Relaxed structures: TaNi6In

In TaNi6In, every In atom was replaced by Al, Ga, Cd or Tl. Each began in the structure of TaNi6In, and the atoms and the lattice relaxed within its symmetry.

TaNi6In (P4/mmm), relaxed in LDA (VASP):
{"group": "P4/mmm", "cell": {"a": 3.616, "c": 7.23}, "sites": [["In", "1b", 0, 0, 0.5], ["Ni", "1c", 0.5, 0.5, 0], ["Ni", "1d", 0.5, 0.5, 0.5], ["Ni", "4i", 0, 0.5, 0.241], ["Ta", "1a", 0, 0, 0]]}

TaNi6In (P4/mmm), relaxed in BEEF-vdW (VASP):
{"group": "P4/mmm", "cell": {"a": 3.718, "c": 7.447}, "sites": [["In", "1b", 0, 0, 0.5], ["Ni", "1c", 0.5, 0.5, 0], ["Ni", "1d", 0.5, 0.5, 0.5], ["Ni", "4i", 0, 0.5, 0.2394], ["Ta", "1a", 0, 0, 0]]}

TaNi6In (P4/mmm), relaxed in r2SCAN+rVV10 (our DFT code):
{"group": "P4/mmm", "cell": {"a": 3.649, "c": 7.289}, "sites": [["In", "1b", 0, 0, 0.5], ["Ni", "1c", 0.5, 0.5, 0], ["Ni", "1d", 0.5, 0.5, 0.5], ["Ni", "4i", 0, 0.5, 0.2408], ["Ta", "1a", 0, 0, 0]]}

TaNi6In (P4/mmm), relaxed in HISS (our DFT code):
{"group": "P4/mmm", "cell": {"a": 3.641, "c": 7.281}, "sites": [["In", "1b", 0, 0, 0.5], ["Ni", "1c", 0.5, 0.5, 0], ["Ni", "1d", 0.5, 0.5, 0.5], ["Ni", "4i", 0, 0.5, 0.2388], ["Ta", "1a", 0, 0, 0]]}

TaNi6Al (P4/mmm), relaxed in BEEF-vdW (VASP):
{"group": "P4/mmm", "cell": {"a": 3.645, "c": 7.209}, "sites": [["Al", "1b", 0, 0, 0.5], ["Ni", "1c", 0.5, 0.5, 0], ["Ni", "1d", 0.5, 0.5, 0.5], ["Ni", "4i", 0, 0.5, 0.2539], ["Ta", "1a", 0, 0, 0]]}

TaNi6Al (P4/mmm), relaxed in r2SCAN+rVV10 (our DFT code):
{"group": "P4/mmm", "cell": {"a": 3.583, "c": 7.076}, "sites": [["Al", "1b", 0, 0, 0.5], ["Ni", "1c", 0.5, 0.5, 0], ["Ni", "1d", 0.5, 0.5, 0.5], ["Ni", "4i", 0, 0.5, 0.2542], ["Ta", "1a", 0, 0, 0]]}

TaNi6Al (P4/mmm), relaxed in HISS (our DFT code):
{"group": "P4/mmm", "cell": {"a": 3.571, "c": 7.07}, "sites": [["Al", "1b", 0, 0, 0.5], ["Ni", "1c", 0.5, 0.5, 0], ["Ni", "1d", 0.5, 0.5, 0.5], ["Ni", "4i", 0, 0.5, 0.2527], ["Ta", "1a", 0, 0, 0]]}

TaNi6Ga (P4/mmm), relaxed in BEEF-vdW (VASP):
{"group": "P4/mmm", "cell": {"a": 3.651, "c": 7.237}, "sites": [["Ga", "1b", 0, 0, 0.5], ["Ni", "1c", 0.5, 0.5, 0], ["Ni", "1d", 0.5, 0.5, 0.5], ["Ni", "4i", 0, 0.5, 0.2524], ["Ta", "1a", 0, 0, 0]]}

TaNi6Ga (P4/mmm), relaxed in r2SCAN+rVV10 (our DFT code):
{"group": "P4/mmm", "cell": {"a": 3.586, "c": 7.087}, "sites": [["Ga", "1b", 0, 0, 0.5], ["Ni", "1c", 0.5, 0.5, 0], ["Ni", "1d", 0.5, 0.5, 0.5], ["Ni", "4i", 0, 0.5, 0.2536], ["Ta", "1a", 0, 0, 0]]}

TaNi6Ga (P4/mmm), relaxed in HISS (our DFT code):
{"group": "P4/mmm", "cell": {"a": 3.579, "c": 7.078}, "sites": [["Ga", "1b", 0, 0, 0.5], ["Ni", "1c", 0.5, 0.5, 0], ["Ni", "1d", 0.5, 0.5, 0.5], ["Ni", "4i", 0, 0.5, 0.2516], ["Ta", "1a", 0, 0, 0]]}

TaNi6Cd (P4/mmm), relaxed in r2SCAN+rVV10 (our DFT code):
{"group": "P4/mmm", "cell": {"a": 3.649, "c": 7.251}, "sites": [["Cd", "1b", 0, 0, 0.5], ["Ni", "1c", 0.5, 0.5, 0], ["Ni", "1d", 0.5, 0.5, 0.5], ["Ni", "4i", 0, 0.5, 0.2415], ["Ta", "1a", 0, 0, 0]]}

TaNi6Cd (P4/mmm), relaxed in HISS (our DFT code):
{"group": "P4/mmm", "cell": {"a": 3.641, "c": 7.291}, "sites": [["Cd", "1b", 0, 0, 0.5], ["Ni", "1c", 0.5, 0.5, 0], ["Ni", "1d", 0.5, 0.5, 0.5], ["Ni", "4i", 0, 0.5, 0.2378], ["Ta", "1a", 0, 0, 0]]}

TaNi6Tl (P4/mmm), relaxed in PBEsol (our DFT code):
{"group": "P4/mmm", "cell": {"a": 3.667, "c": 7.368}, "sites": [["Ni", "1c", 0.5, 0.5, 0], ["Ni", "1d", 0.5, 0.5, 0.5], ["Ni", "4i", 0, 0.5, 0.2366], ["Ta", "1a", 0, 0, 0], ["Tl", "1b", 0, 0, 0.5]]}

TaNi6Tl (P4/mmm), relaxed in LDA (VASP):
{"group": "P4/mmm", "cell": {"a": 3.635, "c": 7.3}, "sites": [["Ni", "1c", 0.5, 0.5, 0], ["Ni", "1d", 0.5, 0.5, 0.5], ["Ni", "4i", 0, 0.5, 0.237], ["Ta", "1a", 0, 0, 0], ["Tl", "1b", 0, 0, 0.5]]}

TaNi6Tl (P4/mmm), relaxed in BEEF-vdW (VASP):
{"group": "P4/mmm", "cell": {"a": 3.74, "c": 7.534}, "sites": [["Ni", "1c", 0.5, 0.5, 0], ["Ni", "1d", 0.5, 0.5, 0.5], ["Ni", "4i", 0, 0.5, 0.2347], ["Ta", "1a", 0, 0, 0], ["Tl", "1b", 0, 0, 0.5]]}

TaNi6Tl (P4/mmm), relaxed in r2SCAN+rVV10 (our DFT code):
{"group": "P4/mmm", "cell": {"a": 3.667, "c": 7.364}, "sites": [["Ni", "1c", 0.5, 0.5, 0], ["Ni", "1d", 0.5, 0.5, 0.5], ["Ni", "4i", 0, 0.5, 0.2367], ["Ta", "1a", 0, 0, 0], ["Tl", "1b", 0, 0, 0.5]]}

TaNi6Tl (P4/mmm), relaxed in HSE06 (our DFT code):
{"group": "P4/mmm", "cell": {"a": 3.678, "c": 7.388}, "sites": [["Ni", "1c", 0.5, 0.5, 0], ["Ni", "1d", 0.5, 0.5, 0.5], ["Ni", "4i", 0, 0.5, 0.2348], ["Ta", "1a", 0, 0, 0], ["Tl", "1b", 0, 0, 0.5]]}

TaNi6Tl (P4/mmm), relaxed in HISS (our DFT code):
{"group": "P4/mmm", "cell": {"a": 3.662, "c": 7.346}, "sites": [["Ni", "1c", 0.5, 0.5, 0], ["Ni", "1d", 0.5, 0.5, 0.5], ["Ni", "4i", 0, 0.5, 0.2348], ["Ta", "1a", 0, 0, 0], ["Tl", "1b", 0, 0, 0.5]]}

TaNi6Cd (P4/mmm), held on the lattice of TaNi6In, relaxed in BEEF-vdW (VASP):
{"group": "P4/mmm", "cell": {"a": 3.718, "c": 7.447}, "sites": [["Cd", "1b", 0, 0, 0.5], ["Ni", "1c", 0.5, 0.5, 0], ["Ni", "1d", 0.5, 0.5, 0.5], ["Ni", "4i", 0, 0.5, 0.2389], ["Ta", "1a", 0, 0, 0]]}

TaNi6Cd (P4/mmm), held on the lattice of TaNi6In, relaxed in r2SCAN+rVV10 (our DFT code):
{"group": "P4/mmm", "cell": {"a": 3.649, "c": 7.289}, "sites": [["Cd", "1b", 0, 0, 0.5], ["Ni", "1c", 0.5, 0.5, 0], ["Ni", "1d", 0.5, 0.5, 0.5], ["Ni", "4i", 0, 0.5, 0.2412], ["Ta", "1a", 0, 0, 0]]}

TaNi6Cd (P4/mmm), held on the lattice of TaNi6In, relaxed in HISS (our DFT code):
{"group": "P4/mmm", "cell": {"a": 3.642, "c": 7.28}, "sites": [["Cd", "1b", 0, 0, 0.5], ["Ni", "1c", 0.5, 0.5, 0], ["Ni", "1d", 0.5, 0.5, 0.5], ["Ni", "4i", 0, 0.5, 0.2379], ["Ta", "1a", 0, 0, 0]]}
